Relaxed structures: P6/mmm ScB2(10-11) on P63/mcm Zr5Si3(10-10)

6 cells of ScB2(10-11) on 2 of Zr5Si3(10-10), with [11-2-3] along [1-213]; the film is strained by +3.6% and +1.8% in the plane and −0.5% along its normal. The learned potential PET-MAD placed the film on the substrate, for up to three pairs of terminations. DFT then relaxed up to 6 Å on each side of the interface, with the rest of the substrate held and the rest of the film rigid, and the same atoms of each slab alone.

The interface (72 B, 36 Sc, 24 Si and 40 Zr atoms), relaxed in r2SCAN+rVV10:
172
Lattice="5.5519 7.9853 0 -5.5519 7.9853 0 0 0 38.4" pbc="T T F"
Zr -1.393 6.162 6.749
Zr 4.159 6.162 6.749
Si -4.169 7.08 6.746
Si 1.383 7.08 6.746
Si -1.386 8.893 6.749
Si 4.166 8.893 6.749
Zr -4.166 9.811 6.751
Zr 1.386 9.811 6.751
Zr -1.388 2.984 8.405
Zr 1.388 5.001 8.405
Zr -1.388 10.969 8.405
Zr 1.388 12.987 8.405
Zr 0.001 0 9.022
Zr -2.776 7.986 9.02
Zr 0.001 7.985 9.022
Zr 2.776 7.986 9.02
Si 1.389 2.439 9.344
Si -1.388 5.546 9.344
Si 1.389 10.424 9.344
Si -1.388 13.531 9.344
Si -4.162 6.419 10.9
Si 1.39 6.419 10.9
Si -1.387 9.55 10.901
Si 4.165 9.55 10.901
Zr -2.776 3.994 11.274
Zr 0.001 3.993 11.274
Zr 2.776 3.994 11.274
Zr 0.001 11.979 11.274
Zr -1.388 6.972 11.827
Zr 4.164 6.972 11.827
Zr -4.164 8.999 11.827
Zr 1.388 8.999 11.827
Zr -1.388 2.027 13.583
Si 1.388 3.107 13.583
Si -1.388 4.878 13.583
Zr 1.388 5.958 13.583
Zr -1.388 10.013 13.583
Si 1.388 11.092 13.583
Si -1.388 12.864 13.583
Zr 1.388 13.943 13.583
Zr -1.4 6.954 15.334
Zr 4.153 6.983 15.324
Zr 1.39 9.01 15.315
Zr -4.14 9.026 15.379
Zr 0.002 11.978 15.832
Zr -2.762 3.999 15.928
Zr 0.014 4.004 15.93
Zr 2.778 4.004 15.887
Si 1.327 6.469 16.211
Si -1.383 9.49 16.215
Si -4.223 6.448 16.253
Si 4.232 9.543 16.259
Si 1.307 10.455 17.842
Si -1.255 13.53 17.811
Si 1.359 2.45 17.939
Si -1.31 5.571 17.942
Zr 2.758 8.006 17.957
Zr -2.829 7.947 18.11
Zr 0.011 8.029 18.387
Zr 5.499 7.987 18.54
Zr 1.547 5.143 18.642
Zr -1.451 10.923 18.567
Zr 1.501 13.045 18.687
Zr -1.544 2.889 18.753
B -4.317 6.868 20.408
B -0.715 1.452 20.547
B -2.562 4.13 20.578
B 0.363 8.159 20.716
Sc 1.031 10.61 20.744
B 2.184 5.554 20.8
Sc -1.716 6.621 20.774
Sc -3.612 9.457 20.778
B -1.46 10.893 20.81
Sc -0.883 13.408 20.755
Sc 2.837 7.999 20.922
Sc 0.107 4.043 20.996
B -1.059 9.181 21.116
B 2.67 3.897 21.208
B 0.79 6.514 21.242
B 5.419 7.879 21.163
B 3.554 10.51 21.235
B 1.681 13.151 21.183
B 1.698 3.175 22.627
B -0.18 5.849 22.641
B 4.5 7.186 22.621
B -2.006 8.507 22.597
B 2.624 9.86 22.64
B 0.776 12.531 22.629
Sc -0.362 1.701 22.994
Sc -2.222 4.375 22.992
Sc -4.065 7.041 22.957
Sc 0.553 8.364 23.024
Sc 2.429 5.712 23.072
Sc -1.286 11.026 23.069
B -1.54 6.861 23.334
B -3.368 9.521 23.334
B -0.576 13.529 23.348
B 0.318 4.196 23.384
B 3.11 8.201 23.364
B 1.259 10.872 23.351
B -0.588 3.546 24.787
B -2.447 6.214 24.767
B 2.195 7.549 24.791
B -4.286 8.87 24.766
B 0.354 10.214 24.786
B -1.502 12.875 24.784
Sc 1.971 3.385 25.124
Sc 0.111 6.055 25.128
Sc 4.748 7.384 25.121
Sc -1.736 8.709 25.106
Sc 2.89 10.043 25.123
Sc 1.039 12.703 25.121
B -0.118 1.89 25.497
B -1.969 4.552 25.497
B 2.658 5.883 25.497
B -3.82 7.214 25.497
B 0.807 8.545 25.497
B -1.044 11.206 25.497
B 1.74 5.225 26.92
B -0.11 7.887 26.92
B 4.516 9.218 26.92
B -1.961 10.549 26.92
B 2.666 11.88 26.92
B 0.815 14.542 26.92
Sc -0.331 3.739 27.279
Sc -2.182 6.401 27.279
Sc 2.445 7.731 27.279
Sc -4.032 9.062 27.279
Sc 0.594 10.393 27.279
Sc -1.256 13.055 27.279
B 2.208 3.564 27.631
B 0.357 6.226 27.631
B 4.984 7.557 27.631
B -1.494 8.888 27.631
B 3.133 10.218 27.631
B 1.282 12.88 27.631
B 1.305 2.92 29.076
B -0.545 5.582 29.076
B 4.081 6.912 29.076
B -2.396 8.243 29.076
B 2.23 9.574 29.076
B 0.38 12.236 29.076
Sc -0.772 1.426 29.361
Sc -2.622 4.087 29.361
Sc 2.004 5.418 29.361
Sc -4.473 6.749 29.361
Sc 0.153 8.08 29.361
Sc -1.697 10.742 29.361
B -0.057 3.936 29.787
B -1.908 6.598 29.787
B 2.719 7.929 29.787
B -3.758 9.259 29.787
B 0.868 10.59 29.787
B -0.982 13.252 29.787
B -1.026 3.241 31.249
B -2.877 5.903 31.249
B 1.75 7.234 31.249
B -4.728 8.565 31.249
B -0.101 9.896 31.249
B -1.952 12.557 31.249
Sc 1.546 3.102 31.583
Sc -0.305 5.763 31.583
Sc 4.321 7.094 31.583
Sc -2.156 8.425 31.583
Sc 2.471 9.756 31.583
Sc 0.62 12.418 31.583
B -0.559 1.584 31.693
B -2.41 4.245 31.693
B 2.216 5.576 31.693
B -4.261 6.907 31.693
B 0.366 8.238 31.693
B -1.485 10.9 31.693

The strained slab of P6/mmm ScB2(10-11) alone (72 B and 36 Sc atoms), relaxed in r2SCAN+rVV10:
108
Lattice="5.5519 7.9853 0 -5.5519 7.9853 0 0 0 24" pbc="T T F"
B -0.575 1.56 6.515
B -2.425 4.222 6.515
B 2.201 5.553 6.515
B -4.276 6.883 6.515
B 0.351 8.214 6.515
B -1.5 10.876 6.515
Sc 0.1 4.037 6.613
Sc -1.751 6.699 6.613
Sc 2.875 8.029 6.613
Sc -3.602 9.36 6.613
Sc 1.025 10.691 6.613
Sc -0.826 13.353 6.613
B 2.673 3.897 6.977
B 0.822 6.559 6.977
B 5.449 7.889 6.977
B -1.028 9.22 6.977
B 3.598 10.551 6.977
B 1.748 13.213 6.977
B 1.698 3.199 8.417
B -0.153 5.861 8.417
B 4.473 7.192 8.417
B -2.004 8.523 8.417
B 2.623 9.853 8.417
B 0.772 12.515 8.417
Sc -0.35 1.729 8.831
Sc -2.201 4.391 8.831
Sc 2.426 5.721 8.831
Sc -4.051 7.052 8.831
Sc 0.575 8.383 8.831
Sc -1.276 11.045 8.831
B 0.34 4.222 9.134
B -1.511 6.884 9.134
B 3.116 8.215 9.134
B -3.362 9.546 9.135
B 1.265 10.876 9.134
B -0.586 13.538 9.134
B -0.575 3.568 10.568
B -2.425 6.23 10.568
B 2.201 7.561 10.569
B -4.276 8.892 10.569
B 0.35 10.223 10.568
B -1.5 12.884 10.568
Sc 1.977 3.406 10.905
Sc 0.127 6.068 10.905
Sc 4.753 7.399 10.905
Sc -1.724 8.73 10.905
Sc 2.903 10.061 10.905
Sc 1.052 12.723 10.905
B -0.102 1.911 11.289
B -1.952 4.573 11.289
B 2.674 5.904 11.289
B -3.803 7.235 11.289
B 0.824 8.566 11.289
B -1.027 11.228 11.289
B 1.757 5.247 12.713
B -0.093 7.908 12.713
B 4.533 9.239 12.713
B -1.944 10.57 12.713
B 2.683 11.901 12.713
B 0.832 14.563 12.713
Sc -0.314 3.76 13.071
Sc -2.165 6.422 13.071
Sc 2.462 7.753 13.071
Sc -4.015 9.084 13.071
Sc 0.611 10.415 13.071
Sc -1.24 13.076 13.071
B 2.224 3.585 13.423
B 0.374 6.247 13.423
B 5 7.578 13.423
B -1.477 8.909 13.423
B 3.15 10.24 13.423
B 1.299 12.901 13.423
B 1.322 2.941 14.868
B -0.529 5.603 14.868
B 4.098 6.934 14.868
B -2.379 8.265 14.868
B 2.247 9.595 14.868
B 0.397 12.257 14.868
Sc -0.755 1.447 15.153
Sc -2.606 4.109 15.153
Sc 2.021 5.439 15.153
Sc -4.456 6.77 15.153
Sc 0.17 8.101 15.153
Sc -1.68 10.763 15.153
B -0.04 3.957 15.579
B -1.891 6.619 15.579
B 2.736 7.95 15.579
B -3.741 9.281 15.579
B 0.885 10.612 15.579
B -0.966 13.273 15.579
B -1.009 3.262 17.041
B -2.86 5.924 17.041
B 1.767 7.255 17.041
B -4.711 8.586 17.041
B -0.084 9.917 17.041
B -1.935 12.579 17.041
Sc 1.562 3.123 17.376
Sc -0.288 5.785 17.376
Sc 4.338 7.115 17.376
Sc -2.139 8.446 17.376
Sc 2.488 9.777 17.376
Sc 0.637 12.439 17.376
B -0.542 1.605 17.485
B -2.393 4.267 17.485
B 2.233 5.598 17.485
B -4.244 6.929 17.485
B 0.383 8.259 17.485
B -1.468 10.921 17.485

The interface (72 B, 36 Sc, 24 Si and 40 Zr atoms), relaxed in r2SCAN+rVV10:
172
Lattice="5.5519 7.9853 0 -5.5519 7.9853 0 0 0 38.4" pbc="T T F"
Si 1.388 2.424 6.689
Si -1.388 5.566 6.694
Si 1.388 10.409 6.689
Si -1.388 13.552 6.694
Zr -5.548 7.989 7.047
Zr 0.004 7.989 7.047
Zr -2.783 7.991 7.051
Zr 2.769 7.99 7.051
Zr -1.388 2.988 7.532
Zr 1.382 5.007 7.526
Zr -1.388 10.973 7.532
Zr 1.382 12.992 7.526
Si -4.166 7.067 9.306
Si 1.386 7.067 9.306
Si -1.388 8.903 9.306
Si 4.164 8.903 9.306
Zr -1.39 6.011 9.367
Zr 4.162 6.011 9.367
Zr -4.165 9.961 9.365
Zr 1.387 9.961 9.365
Zr -1.391 2.982 11.081
Zr 1.386 5.004 11.081
Zr -1.391 10.967 11.081
Zr 1.387 12.989 11.081
Zr 0 0 11.63
Zr -2.776 7.985 11.63
Zr 0 7.985 11.63
Zr 2.776 7.985 11.63
Si 1.388 2.439 12.016
Si -1.388 5.546 12.016
Si 1.388 10.425 12.016
Si -1.388 13.531 12.016
Si -4.164 6.432 13.55
Si 1.388 6.432 13.55
Si -1.388 9.539 13.55
Si 4.164 9.539 13.55
Zr -2.776 3.993 13.935
Zr 0 3.993 13.935
Zr 2.776 3.993 13.935
Zr 0 11.978 13.935
Zr -4.169 8.991 14.442
Zr -1.406 6.998 14.477
Zr 4.176 6.968 14.524
Zr 1.384 8.978 14.464
Si 1.42 3.084 16.17
Si -1.356 4.966 16.223
Zr 1.383 5.966 16.191
Zr 4.149 9.927 16.2
Zr -1.37 9.958 16.191
Zr 1.363 13.91 16.215
Si 1.341 10.953 16.304
Si -1.4 12.858 16.326
Zr -4.098 8.896 17.757
Zr 0.012 3.922 18.411
Zr -2.734 3.982 18.357
Zr -1.264 6.834 18.432
Zr 4.131 6.83 18.512
Zr 1.547 9.074 18.529
Zr -2.885 11.715 18.551
Zr 0.05 11.969 18.72
Si 1.516 6.186 18.769
Si -4.243 6.432 18.845
Si -1.474 9.501 18.761
Si 4.39 9.497 18.834
B -2.736 9.912 20.482
B 1.761 11.209 20.536
B 0.01 13.901 20.517
B 0.978 4.719 20.605
B 3.629 8.593 20.551
B -0.908 7.312 20.797
Sc -4.853 8.49 20.83
Sc -1.196 3.154 21.021
Sc -2.948 5.762 21.005
B 1.464 3.063 21.094
Sc 1.64 7.207 21.097
Sc -0.197 9.798 21.073
Sc -2.009 12.599 21.053
B -0.437 5.662 21.219
B 4.21 7.01 21.215
B 2.261 9.586 21.239
B -2.257 8.315 21.299
B 0.448 12.262 21.27
B 0.501 2.333 22.636
B -1.351 4.991 22.708
B 3.288 6.347 22.724
B -3.219 7.66 22.672
B -0.45 11.656 22.738
B 1.423 8.994 22.765
Sc 1.199 4.837 23.049
Sc 3.973 8.83 23.029
Sc -2.529 10.164 23.031
Sc 2.1 11.473 23.042
Sc 0.277 14.157 23.019
Sc -0.669 7.491 23.115
B -0.876 3.334 23.411
B -2.74 5.997 23.433
B -4.595 8.664 23.369
B 1.906 7.343 23.478
B 0.036 10.004 23.472
B -1.799 12.667 23.46
B -1.79 2.682 24.84
B -3.654 5.348 24.839
B -5.507 8.017 24.822
B -2.727 12.011 24.847
B 0.993 6.677 24.861
B -0.877 9.354 24.863
Sc 0.761 2.524 25.171
Sc -1.096 5.186 25.187
Sc 3.536 6.524 25.203
Sc -2.955 7.857 25.18
Sc 1.682 9.186 25.204
Sc -0.173 11.844 25.203
B 1.443 5.02 25.558
B -0.407 7.682 25.558
B 4.219 9.013 25.558
B -2.258 10.344 25.558
B 2.369 11.674 25.558
B 0.518 14.336 25.558
B 0.526 4.363 26.982
B -1.324 7.024 26.982
B 3.302 8.355 26.982
B -3.175 9.686 26.982
B 1.451 11.017 26.982
B -0.399 13.679 26.982
Sc -1.545 2.876 27.341
Sc -3.396 5.538 27.341
Sc 1.231 6.869 27.341
Sc -5.246 8.2 27.341
Sc -0.62 9.53 27.341
Sc -2.471 12.192 27.341
B 0.993 2.701 27.692
B -0.857 5.363 27.692
B 3.769 6.694 27.692
B -2.708 8.025 27.692
B 1.919 9.356 27.692
B 0.068 12.017 27.692
B 0.091 2.057 29.138
B -1.76 4.719 29.138
B 2.867 6.05 29.138
B -3.61 7.381 29.138
B 1.016 8.711 29.138
B -0.834 11.373 29.138
Sc 0.79 4.556 29.423
Sc -1.061 7.217 29.423
Sc 3.566 8.548 29.423
Sc -2.911 9.879 29.423
Sc 1.715 11.21 29.423
Sc -0.135 13.872 29.423
B -1.271 3.073 29.849
B -3.122 5.735 29.849
B 1.505 7.066 29.849
B -4.973 8.397 29.849
B -0.346 9.728 29.849
B -2.196 12.389 29.849
B 2.386 3.709 31.311
B 0.536 6.371 31.311
B 5.162 7.702 31.311
B -1.315 9.033 31.311
B 3.312 10.364 31.311
B 1.461 13.025 31.311
Sc 0.331 2.239 31.645
Sc -1.519 4.901 31.645
Sc 3.107 6.231 31.645
Sc -3.37 7.562 31.645
Sc 1.257 8.893 31.645
Sc -0.594 11.555 31.645
B 1.002 4.714 31.754
B -0.848 7.375 31.754
B 3.778 8.706 31.754
B -2.699 10.037 31.754
B 1.928 11.368 31.754
B 0.077 14.03 31.754

The interface (72 B, 36 Sc, 24 Si and 40 Zr atoms), relaxed in r2SCAN+rVV10:
172
Lattice="5.5519 7.9853 0 -5.5519 7.9853 0 0 0 38.4" pbc="T T F"
Zr -1.39 2.934 6.722
Zr 1.386 5.057 6.721
Zr -1.39 10.92 6.722
Zr 1.386 13.042 6.721
Zr 0.003 0.003 7.153
Zr -2.778 7.988 7.15
Zr 0.003 7.988 7.153
Zr 2.774 7.988 7.15
Si 1.391 2.45 7.431
Si -1.386 5.539 7.428
Si 1.391 10.436 7.431
Si -1.386 13.525 7.428
Si -4.162 6.458 9.077
Si 1.39 6.458 9.077
Si -1.387 9.514 9.078
Si 4.165 9.514 9.078
Zr -2.776 3.995 9.414
Zr 0 3.994 9.415
Zr 2.776 3.995 9.414
Zr 0 11.979 9.415
Zr -1.39 6.963 9.993
Zr 4.162 6.963 9.993
Zr -4.165 9.007 9.995
Zr 1.387 9.007 9.995
Zr -1.388 2.027 11.737
Si 1.388 3.107 11.737
Si -1.388 4.878 11.737
Zr 1.388 5.958 11.737
Zr -1.388 10.013 11.737
Si 1.388 11.092 11.737
Si -1.388 12.864 11.737
Zr 1.388 13.943 11.737
Zr -1.388 6.972 13.493
Zr 4.164 6.972 13.493
Zr -4.164 8.999 13.493
Zr 1.388 8.999 13.493
Zr 0.004 3.989 14.029
Zr 2.76 11.968 14.036
Zr 2.786 4.006 14.056
Zr -0.005 11.978 14.067
Si 1.392 6.421 14.39
Si 4.182 9.535 14.402
Si -1.43 9.564 14.435
Si -4.154 6.433 14.461
Si -1.436 5.55 15.92
Si 1.418 2.429 15.961
Si 1.349 10.459 16.022
Si -1.357 13.496 16.047
Zr -0.023 7.966 16.205
Zr 2.781 8.001 16.293
Zr -0.004 0.035 16.411
Zr -2.769 8.008 16.416
Zr -1.407 3.008 16.818
Zr 1.424 4.977 16.861
Zr -1.389 10.892 17.03
Zr 1.399 13.027 16.985
Si 1.23 7.117 18.346
Zr -1.235 5.734 18.629
Si -4.147 7.238 18.644
Zr 1.195 2.343 18.703
Zr 3.977 6.402 18.697
Si -1.062 8.441 18.696
Si 4.152 9.128 18.698
Zr 1.494 9.845 18.674
B 3.104 8.563 20.534
B 0.219 4.512 20.569
B -1.586 7.317 20.564
B 1.16 11.232 20.674
Sc -1.77 3.087 20.777
Sc -3.707 5.724 20.822
B -3.392 9.931 20.785
B -0.701 13.848 20.793
Sc 0.09 0.4 20.911
Sc 2.784 4.406 20.858
Sc 0.992 7.152 20.911
Sc -0.92 9.841 20.931
B 0.732 2.923 21.228
B -1.121 5.591 21.151
B 1.669 9.603 21.221
B 3.521 6.908 21.252
B -2.951 8.287 21.287
B -0.172 12.268 21.308
B -2.031 4.948 22.628
B -0.192 2.265 22.666
B 2.582 6.27 22.674
B -3.877 7.589 22.662
B 0.748 8.938 22.668
B -1.125 11.606 22.679
Sc 0.522 4.791 22.993
Sc -1.314 7.434 23.012
Sc 3.304 8.774 23.001
Sc 1.465 11.434 23.033
Sc -3.18 10.122 23.085
Sc -0.397 14.116 23.086
B 0.29 0.627 23.397
B -1.552 3.284 23.358
B 3.052 4.624 23.389
B -3.398 5.943 23.37
B 1.216 7.278 23.391
B -0.626 9.934 23.399
B 2.138 3.97 24.807
B 0.292 6.618 24.803
B 4.92 7.959 24.813
B -1.535 9.284 24.819
B 3.079 10.618 24.796
B 1.241 13.279 24.812
Sc 0.072 2.471 25.146
Sc -1.773 5.127 25.137
Sc -3.622 7.786 25.148
Sc 2.849 6.467 25.151
Sc 1.007 9.124 25.15
Sc -0.851 11.787 25.152
B 0.768 4.963 25.524
B -1.082 7.625 25.524
B 3.544 8.956 25.524
B -2.933 10.287 25.524
B 1.694 11.617 25.524
B -0.157 14.279 25.524
B -0.149 4.306 26.948
B -1.999 6.967 26.948
B 2.627 8.298 26.948
B -3.85 9.629 26.948
B 0.776 10.96 26.948
B -1.074 13.622 26.948
Sc 2.406 4.15 27.306
Sc 0.556 6.812 27.306
Sc 5.182 8.143 27.306
Sc -1.295 9.473 27.306
Sc 3.332 10.804 27.306
Sc 1.481 13.466 27.306
B 0.318 2.644 27.658
B -1.532 5.306 27.658
B 3.094 6.637 27.658
B -3.383 7.968 27.658
B 1.244 9.299 27.658
B -0.607 11.96 27.658
B -0.584 2 29.104
B -2.435 4.662 29.104
B 2.192 5.993 29.104
B -4.285 7.324 29.104
B 0.341 8.654 29.104
B -1.509 11.316 29.104
Sc 0.115 4.498 29.388
Sc -1.736 7.16 29.388
Sc 2.891 8.491 29.388
Sc -3.586 9.822 29.388
Sc 1.04 11.153 29.388
Sc -0.81 13.815 29.388
B -0.096 0.354 29.814
B -1.946 3.016 29.814
B 2.68 4.347 29.814
B -3.797 5.678 29.814
B 0.83 7.009 29.814
B -1.021 9.671 29.814
B 1.711 3.652 31.276
B -0.139 6.314 31.276
B 4.487 7.645 31.276
B -1.99 8.976 31.276
B 2.637 10.307 31.276
B 0.786 12.968 31.276
Sc -0.344 2.182 31.611
Sc -2.194 4.843 31.611
Sc 2.432 6.174 31.611
Sc -4.045 7.505 31.611
Sc 0.582 8.836 31.611
Sc -1.269 11.498 31.611
B 0.327 4.657 31.72
B -1.523 7.318 31.72
B 3.103 8.649 31.72
B -3.374 9.98 31.72
B 1.253 11.311 31.72
B -0.598 13.973 31.72
